Relaxed point defects in InP (F-43m)

Each is one defect in a periodic cell, named by the atoms that it adds and removes. Nearby atoms may have rearranged, and its site needn't be the most stable one. Unless it was free, the lattice is the bulk crystal's, which may come from another functional.

Ag in place of one In atom (AgIn26P27, charge -2), relaxed in r2SCAN+rVV10:
54
Lattice="-8.8286 0 8.8286 0 8.8286 8.8286 -8.8286 8.8286 0" pbc="T T T"
P -4.414 4.421 4.414
P -7.359 7.355 4.396
P -10.305 10.304 4.405
In -5.892 5.904 5.889
In -8.829 8.832 5.869
In -11.766 11.781 5.891
P -7.352 4.402 7.353
P -10.301 7.351 7.355
P -4.398 7.354 7.36
P -13.251 10.303 7.352
P -7.353 10.3 7.355
P -10.299 13.262 7.358
In -8.83 5.87 8.828
Ag -17.652 8.832 8.833
In -11.786 8.832 8.827
In -5.87 8.832 8.829
In -8.829 11.791 8.828
In -14.749 11.739 8.875
In -11.739 14.752 8.885
P -16.243 10.251 10.241
P -10.305 4.403 10.308
P -13.26 7.356 10.298
P -7.355 7.351 10.302
P -10.302 10.3 10.303
P -4.404 10.303 10.307
P -13.245 13.235 10.291
P -7.356 13.261 10.299
P -10.261 16.238 10.261
In -14.756 8.888 11.729
In -17.609 11.74 11.736
In -8.884 14.752 11.736
In -11.745 17.615 11.745
In -11.768 5.906 11.766
In -8.829 8.832 11.787
In -11.786 11.78 11.788
In -5.894 11.78 11.765
In -14.708 14.7 11.778
P -13.241 10.275 13.245
P -16.195 13.237 13.242
P -10.285 13.232 13.247
P -13.241 16.18 13.244
P -10.298 7.356 13.262
P -7.352 10.302 13.254
In -14.698 11.781 14.698
In -11.777 14.696 14.706
In -17.602 14.755 14.749
In -14.739 17.615 14.738
In -11.729 8.888 14.76
In -8.878 11.734 14.755
P -13.237 13.234 16.199
P -16.223 16.24 16.224
P -10.235 10.242 16.254
In -11.734 11.737 17.61
In -14.748 14.753 17.598

Ag in place of one In atom (AgIn26P27, atomic moments summing to 1.2 μB), loosely relaxed in r2SCAN+rVV10:
54
Lattice="-8.8286 0 8.8286 0 8.8286 8.8286 -8.8286 8.8286 0" pbc="T T T"
In -2.94 0.021 2.939
In -5.891 2.963 2.937
In -8.836 5.923 2.937
P -4.414 4.413 4.414
P -7.348 7.356 4.425
P -10.298 10.299 4.428
In -5.891 0.022 5.887
In -2.938 2.966 5.89
In -11.768 5.88 5.89
In -5.893 5.878 5.892
In -8.824 8.829 5.892
P -4.423 7.359 7.349
P -7.365 4.386 7.358
P -10.296 7.348 7.361
P -13.23 10.299 7.359
P -7.359 10.305 7.361
P -10.294 13.261 7.361
Ag -8.824 0.017 8.833
In -14.724 5.925 8.823
In -8.83 5.872 8.828
In -2.928 5.932 8.829
In -11.766 8.829 8.833
In -5.891 8.829 8.826
In -14.737 11.738 8.839
In -8.826 11.789 8.83
P -10.298 4.385 10.294
P -7.362 7.347 10.296
P -13.232 7.356 10.309
P -16.203 10.207 10.285
P -10.297 10.306 10.298
P -4.423 10.3 10.298
P -13.242 13.239 10.292
P -7.358 13.261 10.299
P -10.264 16.239 10.28
In -17.643 11.738 11.75
In -11.765 5.879 11.764
In -5.891 5.883 11.764
In -14.707 8.849 11.78
In -8.831 8.831 11.766
In -11.77 11.783 11.771
P -10.308 7.36 13.234
P -13.241 10.311 13.244
P -7.36 10.301 13.233
P -16.192 13.24 13.243
P -10.294 13.24 13.244
P -13.242 16.173 13.243
In -8.824 5.932 14.725
In -11.77 8.859 14.716
In -8.86 11.734 14.736
In -14.715 11.783 14.715
P -10.268 10.205 16.215
P -13.242 13.239 16.194
P -16.207 16.24 16.218
In -11.749 11.733 17.629

Ag in place of one In atom (AgIn26P27, charge +2), loosely relaxed in r2SCAN+rVV10:
54
Lattice="-8.8286 0 8.8286 0 8.8286 8.8286 -8.8286 8.8286 0" pbc="T T T"
In -5.907 2.982 2.926
In -8.835 5.94 2.94
In -2.941 5.864 2.928
In -8.847 11.716 2.917
In -2.981 0.028 2.956
In -5.867 8.825 2.964
P -4.422 4.403 4.409
P -7.352 7.348 4.436
P -10.314 10.281 4.433
In -2.944 2.977 5.887
In -5.9 5.864 5.891
In -8.836 8.823 5.899
In -5.907 11.776 5.889
P -4.446 7.357 7.341
P -13.228 10.278 7.343
P -7.38 4.363 7.356
P -10.305 7.327 7.352
P -7.375 10.298 7.358
P -10.297 13.268 7.359
In -14.723 5.941 8.825
In -8.84 5.865 8.819
In -2.947 5.945 8.807
In -11.76 8.824 8.821
In -5.914 8.829 8.822
In -14.744 11.715 8.806
In -2.938 11.72 8.813
In -8.833 11.796 8.825
Ag -8.826 17.631 8.831
P -10.301 4.362 10.281
P -13.223 7.348 10.303
P -7.376 7.333 10.283
P -16.205 10.152 10.284
P -10.3 10.297 10.281
P -4.447 10.288 10.297
P -13.254 13.22 10.279
P -7.373 13.274 10.285
P -10.281 16.263 10.28
In -5.915 5.868 11.741
In -8.838 8.828 11.745
In -11.769 11.777 11.748
P -10.32 7.356 13.212
P -13.25 10.317 13.234
P -7.365 10.29 13.212
P -16.204 13.219 13.233
P -10.302 13.223 13.231
P -13.256 16.131 13.23
In -8.847 5.942 14.703
In -11.796 8.847 14.691
In -5.878 8.854 14.675
In -8.853 11.719 14.721
In -11.772 14.697 14.716
P -10.283 10.16 16.205
P -13.254 13.221 16.185
P -16.211 16.26 16.203

Ag in place of one In atom (AgIn26P27, charge -1, atomic moments summing to 0.6 μB), loosely relaxed in r2SCAN+rVV10:
54
Lattice="-8.8286 0 8.8286 0 8.8286 8.8286 -8.8286 8.8286 0" pbc="T T T"
Ag -8.823 8.822 0.004
In -5.884 2.942 2.944
In -11.727 8.827 2.901
P -4.415 4.415 4.414
P -7.354 7.358 4.403
P -10.29 10.305 4.404
In -2.948 2.942 5.882
In -5.889 5.902 5.887
In -8.825 8.83 5.875
P -7.353 4.408 7.354
P -10.297 7.357 7.359
P -4.402 7.358 7.354
P -13.255 10.302 7.367
P -7.352 10.3 7.353
P -10.304 13.234 7.352
In -8.829 5.878 8.829
In -11.782 8.83 8.832
In -5.876 8.831 8.825
In -8.829 11.777 8.828
In -11.753 14.732 8.845
In -14.752 11.759 8.873
P -16.244 10.247 10.247
P -10.244 16.189 10.247
P -10.303 4.408 10.305
P -13.257 7.359 10.304
P -7.357 7.357 10.3
P -10.304 10.3 10.304
P -4.401 10.302 10.292
P -13.244 13.244 10.3
P -7.352 13.236 10.304
In -14.75 8.887 11.739
In -17.612 11.762 11.737
In -11.772 5.903 11.768
In -8.832 8.831 11.781
In -11.783 11.779 11.785
In -14.709 14.721 11.775
In -8.848 14.73 11.755
P -13.24 10.284 13.245
P -16.183 13.245 13.241
P -10.296 13.242 13.249
P -13.24 16.203 13.244
P -10.304 7.358 13.254
P -7.365 10.303 13.255
In -11.735 8.886 14.749
In -14.7 11.779 14.703
In -17.639 14.731 14.729
In -11.774 14.716 14.711
In -5.929 8.826 14.755
In -8.875 11.755 14.754
P -10.236 10.237 16.247
P -13.237 13.242 16.19
P -16.242 16.19 16.237
In -11.731 11.754 17.612
In -14.734 14.732 17.637

Ag in place of one In atom (AgIn26P27, charge +1, atomic moments summing to 0.6 μB), loosely relaxed in r2SCAN+rVV10:
54
Lattice="-8.8286 0 8.8286 0 8.8286 8.8286 -8.8286 8.8286 0" pbc="T T T"
In -2.934 0.037 2.928
In -5.894 2.967 2.934
In -8.833 5.926 2.935
P -4.418 4.407 4.411
P -7.35 7.356 4.422
P -10.295 10.298 4.423
In -5.902 0.038 5.89
In -2.944 2.968 5.886
In -11.771 5.899 5.887
In -5.893 5.885 5.887
In -8.823 8.833 5.891
P -4.425 7.359 7.345
P -7.37 4.389 7.354
P -10.297 7.352 7.359
P -13.235 10.297 7.361
P -7.359 10.306 7.357
P -10.299 13.255 7.357
Ag -8.824 0.016 8.83
In -5.913 2.925 8.833
In -14.727 5.931 8.824
In -8.833 5.882 8.825
In -2.932 5.936 8.82
In -11.767 8.833 8.832
In -5.894 8.834 8.821
In -8.83 11.791 8.827
P -10.301 4.389 10.291
P -13.237 7.358 10.306
P -7.366 7.353 10.292
P -16.215 10.204 10.275
P -10.301 10.307 10.295
P -4.423 10.3 10.289
P -13.247 13.243 10.292
P -7.36 13.257 10.295
P -10.254 16.234 10.265
In -11.772 5.887 11.765
In -5.893 5.899 11.761
In -8.838 8.835 11.762
In -14.712 8.858 11.776
In -17.646 11.756 11.75
In -11.773 11.788 11.767
P -10.313 7.36 13.232
P -13.244 10.313 13.24
P -7.369 10.301 13.232
P -16.188 13.245 13.241
P -10.304 13.247 13.239
P -13.246 16.185 13.239
In -8.834 5.934 14.72
In -11.772 8.869 14.713
In -14.716 11.788 14.714
In -8.866 11.751 14.729
P -10.265 10.203 16.218
P -13.244 13.246 16.185
P -16.225 16.236 16.226
In -11.753 11.752 17.626
